Relaxed surfaces of ZrOS (P-62m)

Miller indices refer to the conventional cell with roughly a = 6.4 Å, c = 3.5 Å. A slab's termination, or an adsorbate's site, needn't be the most stable one. Unless it was free, the lattice is the bulk crystal's, which may come from another functional.

A (10-12) slab (36 O, 36 S and 36 Zr atoms), relaxed in r2SCAN with the first 42 atoms held:
108
Lattice="11.3503 0 0 0 12.3978 0 0 0 25.4462" pbc="T T F"
Zr 0.597 0 10.982
S 0.597 3.696 10.982
O 6.272 4.7 10.982
Zr 0.597 6.199 10.982
S 0.597 9.895 10.982
O 6.272 10.899 10.982
O 4.961 2.299 11.432
O 4.961 8.498 11.432
Zr 4.579 0 11.562
Zr 4.579 6.199 11.562
S 9.897 1.252 11.685
S 9.897 7.45 11.685
S 8.92 4.351 12.02
S 8.92 10.55 12.02
Zr 2.887 3.099 12.143
Zr 2.887 9.298 12.143
O 2.505 5.398 12.273
O 2.505 11.597 12.273
S 6.869 0.596 12.723
O 1.194 1.601 12.723
Zr 6.869 3.099 12.723
S 6.869 6.795 12.723
O 1.194 7.8 12.723
Zr 6.869 9.298 12.723
O 11.233 5.398 13.173
O 11.233 11.597 13.173
Zr 10.851 3.099 13.303
Zr 10.851 9.298 13.303
S 4.818 4.351 13.426
S 4.818 10.55 13.426
S 3.841 1.252 13.761
S 3.841 7.45 13.761
Zr 9.159 0 13.884
Zr 9.159 6.199 13.884
O 8.777 2.299 14.015
O 8.777 8.498 14.015
Zr 1.791 0 14.464
S 1.791 3.696 14.464
O 7.466 4.7 14.464
Zr 1.791 6.199 14.464
S 1.791 9.895 14.464
O 7.466 10.899 14.464
O 2.477 1.631 7.171
O 2.504 7.787 7.238
S 10.786 9.658 7.192
O 2.31 10.668 7.221
O 2.262 4.731 7.251
S 8.641 1.299 8.031
Zr 3.294 6.207 8.001
S 8.571 7.278 7.99
Zr 10.343 11.945 8.041
Zr 2.84 12.294 8.065
O 11.169 2.972 8.222
Zr 1.764 3.094 8.257
S 7.601 4.298 8.261
S 7.819 10.586 8.341
Zr 1.61 9.087 8.393
O 0.826 12.333 8.773
S 5.423 0.597 8.939
S 5.561 6.862 8.861
O 0.142 7.662 9.303
Zr 9.665 8.761 9.4
Zr 9.685 3.339 9.486
Zr 5.989 3.004 9.701
O 9.927 5.304 9.711
Zr 6.071 9.306 9.69
S 3.653 4.265 9.761
S 3.602 10.396 9.777
O 10.017 11.699 9.888
S 2.604 1.325 10.248
Zr 7.928 6.044 10.166
S 2.677 7.326 10.188
Zr 7.909 12.379 10.265
O 7.528 2.229 10.633
O 7.562 8.42 10.589
O 6.21 2.229 14.814
O 6.176 8.42 14.858
S 11.134 1.325 15.198
Zr 5.829 12.379 15.181
Zr 5.809 6.044 15.28
S 11.061 7.326 15.258
O 3.721 11.699 15.558
Zr 7.749 3.004 15.745
S 10.085 4.265 15.685
O 3.811 5.304 15.736
S 10.136 10.396 15.669
Zr 7.667 9.306 15.756
Zr 4.053 3.339 15.96
Zr 4.073 8.761 16.046
O 2.245 7.662 16.143
S 8.315 0.597 16.508
S 8.177 6.862 16.585
O 1.561 12.333 16.673
Zr 0.777 9.087 17.053
S 5.919 10.586 17.105
O 2.569 2.972 17.225
Zr 0.624 3.094 17.189
S 6.137 4.298 17.185
S 5.097 1.299 17.415
Zr 10.444 6.207 17.446
Zr 3.395 11.945 17.405
Zr 10.898 12.294 17.381
S 5.167 7.278 17.456
O 0.125 4.731 18.195
O 11.234 7.787 18.208
O 0.077 10.668 18.225
O 11.261 1.631 18.275
S 2.952 9.658 18.254

A (10-12) slab (18 O, 18 S and 18 Zr atoms), relaxed in r2SCAN with the first 24 atoms held:
54
Lattice="6.1989 0 0 0 11.3503 0 0 0 26.1492" pbc="T T F"
S 4.947 2.647 10.982
Zr 0 7.965 11.105
O 3.9 7.584 11.235
Zr 0 0.597 11.685
S 2.503 0.597 11.685
O 1.499 6.272 11.685
O 3.9 4.961 12.135
Zr 0 4.579 12.265
S 4.947 9.897 12.388
S 1.848 8.92 12.723
Zr 3.099 2.887 12.846
O 0.8 2.505 12.976
O 4.598 1.194 13.426
Zr 3.099 6.869 13.426
S 5.603 6.869 13.426
O 0.8 11.233 13.876
Zr 3.099 10.851 14.006
S 1.848 4.818 14.129
S 4.947 3.841 14.464
Zr 0 9.159 14.587
O 3.9 8.777 14.718
Zr 0 1.791 15.167
S 2.503 1.791 15.167
O 1.499 7.466 15.167
S 1.867 2.848 7.216
S 2.458 10.728 7.903
O 4.683 2.082 8.023
Zr 0.04 3.003 8.74
S 4.935 8.558 8.744
Zr 0.067 10.665 8.792
Zr 3.097 1.55 9.085
S 1.773 7.683 9.101
O 0.692 1.176 9.565
S 5.545 5.456 9.652
O 4.582 11.287 9.841
Zr 3.151 9.596 10.254
Zr 3.115 5.961 10.354
S 1.976 3.636 10.495
O 0.793 10.025 10.482
Zr 0.026 5.835 15.911
O 3.994 6.017 15.901
S 4.945 11.198 16.007
O 0.684 3.829 16.438
S 1.918 10.094 16.422
Zr 2.743 4.178 16.548
Zr 3.093 7.803 16.534
S 5.528 8.161 17.116
O 3.567 2.913 17.715
Zr 3.068 0.921 17.823
S 1.744 6.099 17.898
O 1.209 0.927 18.335
Zr 6.192 10.627 18.564
O 4.284 0.014 18.967
O 0.71 9.649 19.833

A (10-11) slab (24 O, 24 S and 24 Zr atoms), relaxed in r2SCAN with the first 24 atoms held:
72
Lattice="6.1989 0 0 0 13.0184 0 0 0 27.1436" pbc="T T F"
S 1.848 5.762 11.762
S 4.947 12.271 11.762
O 4.598 2.082 12.054
O 1.499 8.591 12.054
S 4.947 4.91 12.346
S 1.848 11.42 12.346
O 0.8 0.938 12.838
O 3.9 7.447 12.838
Zr 3.099 0.606 13.066
Zr 0 7.115 13.066
Zr 0 3.122 13.572
S 2.503 3.122 13.572
Zr 3.099 9.632 13.572
S 5.603 9.632 13.572
Zr 3.099 5.639 14.078
Zr 0 12.148 14.078
O 0.8 5.307 14.306
O 3.9 11.816 14.306
S 4.947 1.335 14.798
S 1.848 7.844 14.798
O 4.598 4.163 15.09
O 1.499 10.673 15.09
S 1.848 0.483 15.382
S 4.947 6.992 15.382
S 4.81 10.083 6.487
S 1.713 12.218 6.554
O 5.97 6.133 8.051
Zr 5.481 8.078 8.072
Zr 5.998 11.923 8.196
Zr 2.337 1.148 8.257
Zr 3.134 10.799 8.327
O 3.989 12.635 8.368
S 1.637 3.569 8.506
O 3.753 7.68 8.588
O 0.393 0.737 8.773
S 4.607 2.742 9.037
S 1.595 8.767 8.992
O 4.964 10.309 9.345
O 1.296 11.348 9.446
Zr 5.727 4.957 9.575
O 3.754 5.412 9.887
S 2.484 0.962 10.624
Zr 3.16 7.366 10.58
S 5.596 7.629 10.63
Zr 6.142 1.437 10.846
Zr 2.921 3.557 10.891
Zr 0.368 10.055 10.886
O 0.721 3.233 11.337
O 3.82 9.522 15.807
Zr 3.468 2.699 16.258
Zr 6.02 9.198 16.253
Zr 3.043 11.317 16.297
S 2.496 5.126 16.514
S 5.583 11.792 16.519
Zr 0.06 5.389 16.564
O 0.654 7.342 17.257
Zr 2.628 7.798 17.569
O 4.396 1.407 17.698
O 1.865 2.445 17.799
S 1.507 10.013 18.107
S 4.695 3.987 18.151
O 3.493 12.017 18.37
O 0.654 5.075 18.555
S 4.736 9.185 18.637
O 0.889 0.119 18.775
Zr 0.035 1.955 18.817
Zr 2.899 0.831 18.948
Zr 5.436 11.606 18.887
Zr 2.381 4.676 19.071
O 2.87 6.622 19.092
S 4.813 0.536 20.589
S 1.71 2.671 20.657
